Relaxed structures: P63/mmc La(0001) on P63/mmc Ti2AlC(0001)

9 cells of La(0001) on 13 of Ti2AlC(0001), with [2-1-10] along [7-5-20]; the film is strained by −2.2% and −2.2% in the plane and +3.0% along its normal. The learned potential PET-MAD placed the film on the substrate, for up to three pairs of terminations. DFT then relaxed up to 6 Å on each side of the interface, with the rest of the substrate held and the rest of the film rigid, and the same atoms of each slab alone.

The strained slab of P63/mmc La(0001) alone (La36), relaxed in r2SCAN+rVV10:
36
Lattice="-3.052 10.5724 0 -7.63 -7.9293 0 0 0 22.4" pbc="T T F"
La -7.098 -5.092 6.784
La -4.503 -2.388 6.802
La -8.046 -1.555 6.774
La -1.936 0.205 6.768
La -5.561 1.067 6.786
La -9.082 2.018 6.799
La -2.975 3.78 6.803
La -6.525 4.608 6.763
La -4.04 7.238 6.781
La -5.027 -4.526 9.598
La -8.579 -3.629 9.631
La -2.477 -1.87 9.623
La -9.608 -0.117 9.598
La -3.497 1.646 9.595
La -7.051 2.529 9.628
La -7.578 -7.166 9.687
La -6.049 -1.003 9.688
La -4.528 5.167 9.681
La -7.029 -5.088 12.743
La -4.486 -2.445 12.743
La -8.047 -1.564 12.743
La -1.943 0.198 12.743
La -5.503 1.079 12.743
La -9.064 1.96 12.743
La -2.96 3.722 12.743
La -6.521 4.603 12.743
La -3.977 7.246 12.743
La -6.534 -3.036 15.61
La -3.99 -0.393 15.61
La -7.551 0.488 15.61
La -1.447 2.25 15.61
La -5.008 3.131 15.61
La -8.569 4.012 15.61
La -2.465 5.774 15.61
La -6.025 6.655 15.61
La -3.482 9.298 15.61

The interface (Al26C26La36Ti52), relaxed in r2SCAN+rVV10:
140
Lattice="-3.052 10.5724 0 -7.63 -7.9293 0 0 0 36" pbc="T T F"
Ti -7.629 -6.17 6.572
Ti -6.103 -3.527 6.572
Ti -7.629 -0.884 6.572
Ti -4.577 -0.884 6.572
Ti -1.525 -0.883 6.572
Ti -9.155 1.76 6.572
Ti -6.103 1.76 6.572
Ti -3.051 1.76 6.572
Ti -7.629 4.403 6.572
Ti -4.577 4.403 6.572
Ti -1.525 4.403 6.572
Ti -6.103 7.046 6.572
Ti -3.051 7.046 6.572
C -6.102 -5.289 7.722
C -7.628 -2.646 7.722
C -4.576 -2.646 7.722
C -9.154 -0.003 7.722
C -6.102 -0.003 7.722
C -3.05 -0.003 7.722
C -10.68 2.64 7.722
C -7.628 2.64 7.722
C -4.576 2.64 7.722
C -1.524 2.64 7.722
C -6.102 5.283 7.722
C -3.05 5.283 7.722
C -4.576 7.926 7.722
Ti -7.627 -4.408 8.87
Ti -4.575 -4.408 8.87
Ti -9.153 -1.765 8.87
Ti -6.101 -1.765 8.87
Ti -3.049 -1.765 8.87
Ti -7.627 0.878 8.87
Ti -4.575 0.878 8.87
Ti -1.523 0.878 8.87
Ti -9.153 3.522 8.87
Ti -6.101 3.522 8.87
Ti -3.049 3.522 8.87
Ti -4.575 6.165 8.87
Ti -3.049 8.808 8.87
Al -7.63 -6.167 11.129
Al -6.104 -3.524 11.129
Al -7.63 -0.881 11.129
Al -4.578 -0.881 11.129
Al -1.526 -0.881 11.129
Al -9.156 1.762 11.129
Al -6.104 1.762 11.129
Al -3.052 1.762 11.129
Al -7.63 4.405 11.129
Al -4.578 4.405 11.129
Al -1.526 4.405 11.129
Al -6.104 7.048 11.129
Al -3.052 7.048 11.129
Ti -7.622 -4.416 13.445
Ti -4.591 -4.418 13.407
Ti -9.143 -1.775 13.419
Ti -6.125 -1.783 13.408
Ti -3.059 -1.76 13.38
Ti -7.626 0.874 13.381
Ti -4.582 0.89 13.386
Ti -1.527 0.881 13.41
Ti -9.161 3.521 13.404
Ti -6.08 3.527 13.4
Ti -3.044 3.534 13.433
Ti -4.569 6.16 13.4
Ti -3.051 8.821 13.386
C -4.598 -2.656 14.517
C -9.145 0.011 14.542
C -6.117 -0.012 14.534
C -3.061 0.002 14.534
C -7.613 2.633 14.518
C -6.089 5.29 14.539
C -4.583 7.938 14.502
C -3.061 10.554 14.544
C -6.099 -5.308 14.587
C -7.615 -2.654 14.591
C -1.518 2.633 14.582
C -4.574 2.668 14.56
C -3.038 5.294 14.572
Ti -4.596 -0.879 15.628
Ti -3.046 7.098 15.644
Ti -7.626 -6.238 15.738
Ti -7.65 -0.856 15.717
Ti -1.558 -0.894 15.699
Ti -6.094 1.737 15.669
Ti -9.121 1.775 15.677
Ti -3.079 1.761 15.691
Ti -7.591 4.364 15.662
Ti -1.494 4.402 15.749
Ti -6.117 7.072 15.651
Ti -6.081 -3.557 15.772
Ti -4.566 4.453 15.765
Al -4.492 -2.31 17.935
Al -4.49 0.611 17.928
Al -4.533 7.38 17.891
Al -7.556 0.982 17.995
Al -1.772 0.996 18.005
Al -5.718 3.144 18.022
Al -2.995 3.409 18.006
Al -8.921 3.765 17.996
Al -6.75 5.63 17.951
Al -2.2 5.937 17.962
Al -3.025 9.616 17.96
Al -7.742 -4.757 18.06
Al -7.166 -2.177 18.113
La -2.525 -1.337 20.226
La -4.581 5.345 20.346
La -5.497 -4.117 20.438
La -9.623 0.076 20.436
La -6.058 -0.533 20.633
La -7.679 -6.944 20.746
La -8.807 -3.39 20.762
La -3.742 2 20.791
La -7.293 2.981 20.797
La -4.098 7.558 23.524
La -4.587 -2.136 23.596
La -8.119 -1.21 23.642
La -2.152 0.533 23.594
La -3.128 4.078 23.611
La -6.656 4.947 23.563
La -7.14 -4.826 23.656
La -9.238 2.183 23.678
La -5.687 1.389 23.783
La -6.788 -2.75 26.736
La -4.245 -0.107 26.736
La -7.805 0.774 26.736
La -1.701 2.536 26.736
La -5.262 3.417 26.736
La -8.823 4.298 26.736
La -2.719 6.06 26.736
La -6.279 6.941 26.736
La -3.736 9.584 26.736
La -7.3 -4.82 29.603
La -4.756 -2.176 29.603
La -8.317 -1.295 29.603
La -2.213 0.467 29.603
La -5.774 1.348 29.603
La -9.334 2.229 29.603
La -3.23 3.991 29.603
La -6.791 4.872 29.603
La -4.248 7.515 29.603
